Relaxed structures: F-43m AlP(100) on Fm-3m NaH(100)

4 cells of AlP(100) on 5 of NaH(100), with [01-1] along [01-3]; the film is strained by −2.6% and −2.6% in the plane and +2.5% along its normal. The learned potential PET-MAD placed the film on the substrate, for up to three pairs of terminations. DFT then relaxed up to 6 Å on each side of the interface, with the rest of the substrate held and the rest of the film rigid, and the same atoms of each slab alone.

The interface (28 Al, 40 H, 40 Na and 28 P atoms), relaxed in r2SCAN+rVV10:
136
Lattice="3.3651 6.7302 0 -6.7302 3.3651 0 0 0 50.4" pbc="T T F"
H -0.002 0.004 6.869
Na -1.68 1.683 6.89
H -3.367 3.369 6.869
H -0.002 3.369 6.869
Na -5.045 5.048 6.89
Na -1.68 5.048 6.89
Na 1.685 5.048 6.89
H -3.367 6.734 6.869
H -0.002 6.734 6.869
Na -1.68 8.413 6.89
H -1.68 1.69 9.264
Na -6.72 3.372 9.258
Na -3.355 3.372 9.258
Na 0.01 3.372 9.258
H -5.045 5.055 9.264
H -1.68 5.055 9.264
H 1.685 5.055 9.264
Na -3.355 6.737 9.258
Na 0.01 6.737 9.258
H -1.68 8.42 9.264
H 0 0 11.632
Na -1.683 1.683 11.632
H -3.365 3.365 11.632
H 0 3.365 11.632
Na -5.048 5.048 11.632
Na -1.683 5.048 11.632
Na 1.683 5.048 11.632
H -3.365 6.73 11.632
H 0 6.73 11.632
Na -1.683 8.413 11.632
Na 0 0 14.012
H -1.683 1.683 14.012
Na -3.365 3.365 14.012
Na 0 3.365 14.012
H -5.048 5.048 14.012
H -1.683 5.048 14.012
H 1.683 5.048 14.012
Na -3.365 6.73 14.012
Na 0 6.73 14.012
H -1.683 8.413 14.012
H 0 0 16.392
Na -1.683 1.683 16.392
H -3.365 3.365 16.392
H 0 3.365 16.392
Na -5.048 5.048 16.392
Na -1.683 5.048 16.392
Na 1.683 5.048 16.392
H -3.365 6.73 16.392
H 0 6.73 16.392
Na -1.683 8.413 16.392
Na 0 0 18.771
H -1.683 1.683 18.771
Na -3.365 3.365 18.771
Na 0 3.365 18.771
H -5.048 5.048 18.771
H -1.683 5.048 18.771
H 1.683 5.048 18.771
Na -3.365 6.73 18.771
Na 0 6.73 18.771
H -1.683 8.413 18.771
H -3.358 6.754 21.044
Na -1.635 1.664 21.14
Na 1.742 4.976 21.099
Na -5.111 5.065 21.119
H 3.293 6.655 21.056
H -0.056 3.426 21.211
Na -1.708 5.121 21.18
Na -1.727 8.447 21.164
H -3.348 3.332 21.264
H 0.077 6.766 21.313
H -5.427 4.899 23.194
H -1.662 5.275 23.461
Na -3.485 4.09 23.587
Na 0.124 6.491 23.609
Na -0.117 3.173 23.795
H -1.576 1.35 24.269
H 1.356 4.704 24.386
H -3.874 2.093 24.489
Na -6.339 3.657 24.64
Na -2.427 6.245 25.439
Al -2.598 1.806 25.569
Al 1.605 4.452 26.031
P -5.21 5.501 26.506
P -1.775 3.701 26.568
P 0.131 6.611 26.699
P -3.164 8.782 26.757
Al -0.107 2.837 28.039
Al -3.524 4.515 27.967
Al -1.602 7.674 28.128
Al 1.884 6.185 28.244
P -4.214 2.765 29.432
P 0.84 4.475 29.499
P -2.564 6.06 29.498
P -0.799 1.2 29.574
Al -2.555 1.969 30.91
Al -5.859 3.609 30.907
Al -0.844 5.296 30.904
Al -4.217 6.981 30.899
P -1.686 3.622 32.314
P -5.051 5.305 32.314
P -0.003 6.988 32.314
P -3.368 8.67 32.314
Al -0.003 2.781 33.714
Al -3.368 4.464 33.714
Al 1.679 6.146 33.714
Al -1.686 7.829 33.714
P -0.845 1.099 35.114
P -4.21 2.781 35.114
P 0.838 4.464 35.114
P -2.527 6.146 35.114
Al -2.527 1.94 36.514
Al -5.892 3.623 36.514
Al -0.845 5.305 36.514
Al -4.21 6.988 36.514
P -1.686 3.622 37.914
P -5.051 5.305 37.914
P -0.003 6.988 37.914
P -3.368 8.67 37.914
Al -0.001 2.784 39.3
Al -3.365 4.469 39.324
Al 1.682 6.151 39.324
Al -1.684 7.832 39.3
P -0.835 1.118 40.709
P -4.216 2.77 40.706
P 0.831 4.453 40.706
P -2.517 6.166 40.709
Al -2.527 1.944 42.13
Al -5.89 3.627 42.132
Al -0.842 5.309 42.132
Al -4.209 6.992 42.13
Al -0.003 2.783 43.609
P -1.944 3.756 43.576
P -4.789 5.181 43.579
P 0.259 6.863 43.579
Al -1.686 7.831 43.609
P -3.627 8.804 43.576

The strained slab of F-43m AlP(100) alone (28 Al and 28 P atoms), relaxed in r2SCAN+rVV10:
56
Lattice="3.3651 6.7302 0 -6.7302 3.3651 0 0 0 30.24" pbc="T T F"
Al -2.538 1.944 6.491
Al -4.22 6.991 6.49
P -1.559 3.901 6.614
P -5.199 5.034 6.613
P -0.152 6.716 6.614
P -3.241 8.949 6.613
Al -0.014 2.785 8.078
Al -3.379 4.467 8.078
Al 1.669 6.15 8.078
Al -1.697 7.833 8.078
P -0.867 1.108 9.504
P -4.211 2.78 9.504
P 0.837 4.463 9.504
P -2.549 6.155 9.504
Al -2.539 1.944 10.916
Al -5.904 3.627 10.902
Al -0.856 5.309 10.902
Al -4.221 6.992 10.916
P -1.699 3.627 12.315
P -5.064 5.31 12.315
P -0.017 6.992 12.315
P -3.382 8.675 12.315
Al -0.017 2.786 13.715
Al -3.382 4.469 13.715
Al 1.666 6.151 13.715
Al -1.699 7.834 13.715
P -0.858 1.103 15.116
P -4.223 2.786 15.116
P 0.825 4.469 15.116
P -2.541 6.151 15.116
Al -2.541 1.945 16.516
Al -5.906 3.627 16.516
Al -0.858 5.31 16.516
Al -4.223 6.992 16.516
P -1.699 3.627 17.916
P -5.064 5.31 17.916
P -0.017 6.992 17.916
P -3.382 8.675 17.916
Al -0.015 2.789 19.302
Al -3.379 4.473 19.325
Al 1.669 6.156 19.325
Al -1.697 7.837 19.302
P -0.848 1.123 20.71
P -4.23 2.775 20.707
P 0.818 4.457 20.707
P -2.531 6.171 20.71
Al -2.54 1.949 22.132
Al -5.903 3.631 22.134
Al -0.856 5.314 22.134
Al -4.223 6.997 22.132
Al -0.017 2.788 23.61
P -1.958 3.761 23.577
P -4.803 5.186 23.58
P 0.245 6.868 23.58
Al -1.699 7.836 23.61
P -3.64 8.809 23.577

The interface (28 Al, 40 H, 40 Na and 28 P atoms), relaxed in r2SCAN+rVV10:
136
Lattice="3.3651 6.7302 0 -6.7302 3.3651 0 0 0 53.76" pbc="T T F"
H -0.002 0.004 7.152
Na -1.68 1.683 7.174
H -3.367 3.369 7.152
H -0.002 3.369 7.152
Na -5.045 5.048 7.174
Na -1.68 5.048 7.174
Na 1.685 5.048 7.174
H -3.367 6.734 7.152
H -0.002 6.734 7.152
Na -1.68 8.413 7.174
H -1.68 1.69 9.548
Na -6.72 3.372 9.542
Na -3.355 3.372 9.542
Na 0.01 3.372 9.542
H -5.045 5.055 9.548
H -1.68 5.055 9.548
H 1.685 5.055 9.548
Na -3.355 6.737 9.542
Na 0.01 6.737 9.542
H -1.68 8.42 9.548
H 0 0 11.916
Na -1.683 1.683 11.916
H -3.365 3.365 11.916
H 0 3.365 11.916
Na -5.048 5.048 11.916
Na -1.683 5.048 11.916
Na 1.683 5.048 11.916
H -3.365 6.73 11.916
H 0 6.73 11.916
Na -1.683 8.413 11.916
Na 0 0 14.296
H -1.683 1.683 14.296
Na -3.365 3.365 14.296
Na 0 3.365 14.296
H -5.048 5.048 14.296
H -1.683 5.048 14.296
H 1.683 5.048 14.296
Na -3.365 6.73 14.296
Na 0 6.73 14.296
H -1.683 8.413 14.296
H 0 0 16.675
Na -1.683 1.683 16.675
H -3.365 3.365 16.675
H 0 3.365 16.675
Na -5.048 5.048 16.675
Na -1.683 5.048 16.675
Na 1.683 5.048 16.675
H -3.365 6.73 16.675
H 0 6.73 16.675
Na -1.683 8.413 16.675
Na 0 0 19.055
H -1.683 1.683 19.055
Na -3.365 3.365 19.055
Na 0 3.365 19.055
H -5.048 5.048 19.055
H -1.683 5.048 19.055
H 1.683 5.048 19.055
Na -3.365 6.73 19.055
Na 0 6.73 19.055
H -1.683 8.413 19.055
Na -5.053 5.033 21.437
Na -1.672 5.036 21.446
H -3.368 6.706 21.434
Na -1.667 1.669 21.474
H -3.359 3.348 21.455
H 0.003 3.352 21.46
Na 1.688 5.04 21.452
H 0.016 6.728 21.454
Na -1.679 8.4 21.454
H -3.359 10.088 21.461
H -5.053 5.017 23.814
H -1.703 5.024 23.784
H 1.717 5.006 23.791
Na -3.343 6.693 23.821
H -1.677 8.354 23.806
H -1.644 1.67 23.941
Na -3.353 3.32 23.858
Na -0.009 3.375 23.92
Na 0.016 6.72 23.885
Na -3.34 10.043 23.94
P -4.714 4.134 26.538
P 0.132 5.202 26.542
Al -3.607 3.144 28.218
Al -6.11 4.441 28.238
Al -1.102 5.953 28.237
Al 1.466 4.721 28.25
P 2.739 6.25 29.502
P -0.661 7.915 29.475
P 1.034 2.893 29.635
P -2.336 4.53 29.612
Al 1.041 7.102 30.922
Al -2.331 8.741 30.942
Al -0.661 3.703 31.03
Al -4.001 5.407 31.014
P -1.501 2.008 32.391
P -4.86 3.695 32.374
P 0.205 5.423 32.371
P -3.161 7.093 32.391
Al 0.195 1.189 33.79
Al -3.17 2.871 33.79
Al 1.877 4.554 33.79
Al -1.488 6.236 33.79
P 1.036 2.871 35.19
P -2.329 4.554 35.19
P 2.719 6.236 35.19
P -0.646 7.919 35.19
Al -0.647 3.713 36.59
Al -4.012 5.395 36.59
Al 1.036 7.078 36.59
Al -2.329 8.76 36.59
P -1.488 2.03 37.99
P -4.853 3.713 37.99
P 0.195 5.395 37.99
P -3.17 7.078 37.99
Al 0.195 1.189 39.39
Al -3.17 2.871 39.39
Al 1.877 4.554 39.39
Al -1.488 6.236 39.39
P 1.034 2.872 40.77
P -2.333 4.556 40.798
P 2.715 6.238 40.798
P -0.648 7.919 40.77
Al -0.625 3.705 42.175
Al -4.035 5.412 42.183
Al 1.013 7.094 42.183
Al -2.307 8.753 42.175
P -1.487 2.038 43.591
P -4.851 3.711 43.59
P 0.196 5.394 43.59
P -3.17 7.085 43.591
Al -0.006 0.786 44.91
Al -2.962 3.289 44.917
Al 2.086 4.971 44.917
Al -1.689 5.834 44.91
P -2.373 4.588 46.621
P 2.675 6.271 46.621

The strained slab of F-43m AlP(100) alone (28 Al and 28 P atoms), relaxed in r2SCAN+rVV10:
56
Lattice="3.3651 6.7302 0 -6.7302 3.3651 0 0 0 33.6" pbc="T T F"
P -4.841 3.678 6.745
P 0.207 5.361 6.746
Al -3.565 3.046 8.434
Al -6.112 4.32 8.434
Al 1.483 4.729 8.434
Al -1.064 6.003 8.435
P 1.05 2.842 9.773
P -2.316 4.525 9.773
P 2.732 6.208 9.773
P -0.632 7.89 9.773
Al -0.641 3.667 11.193
Al -3.99 5.382 11.195
Al 1.058 7.064 11.195
Al -2.324 8.715 11.193
P -1.474 2.001 12.605
P -4.84 3.683 12.589
P 0.208 5.366 12.589
P -3.157 7.049 12.605
Al 0.208 1.159 14
Al -3.157 2.842 14
Al 1.89 4.524 14
Al -1.475 6.207 14
P 1.049 2.842 15.4
P -2.316 4.524 15.4
P 2.732 6.207 15.4
P -0.634 7.89 15.4
Al -0.634 3.683 16.8
Al -3.999 5.366 16.8
Al 1.049 7.048 16.8
Al -2.316 8.731 16.8
P -1.475 2.001 18.201
P -4.84 3.683 18.201
P 0.208 5.366 18.201
P -3.157 7.048 18.201
Al 0.208 1.159 19.601
Al -3.157 2.842 19.601
Al 1.89 4.524 19.601
Al -1.475 6.207 19.601
P 1.047 2.842 20.98
P -2.32 4.526 21.009
P 2.728 6.209 21.009
P -0.635 7.89 20.98
Al -0.612 3.676 22.385
Al -4.022 5.382 22.393
Al 1.026 7.065 22.393
Al -2.294 8.724 22.385
P -1.474 2.008 23.801
P -4.838 3.682 23.8
P 0.209 5.364 23.8
P -3.157 7.056 23.801
Al 0.007 0.757 25.12
Al -2.949 3.259 25.127
Al 2.099 4.942 25.127
Al -1.676 5.805 25.12
P -2.36 4.559 26.832
P 2.688 6.241 26.832
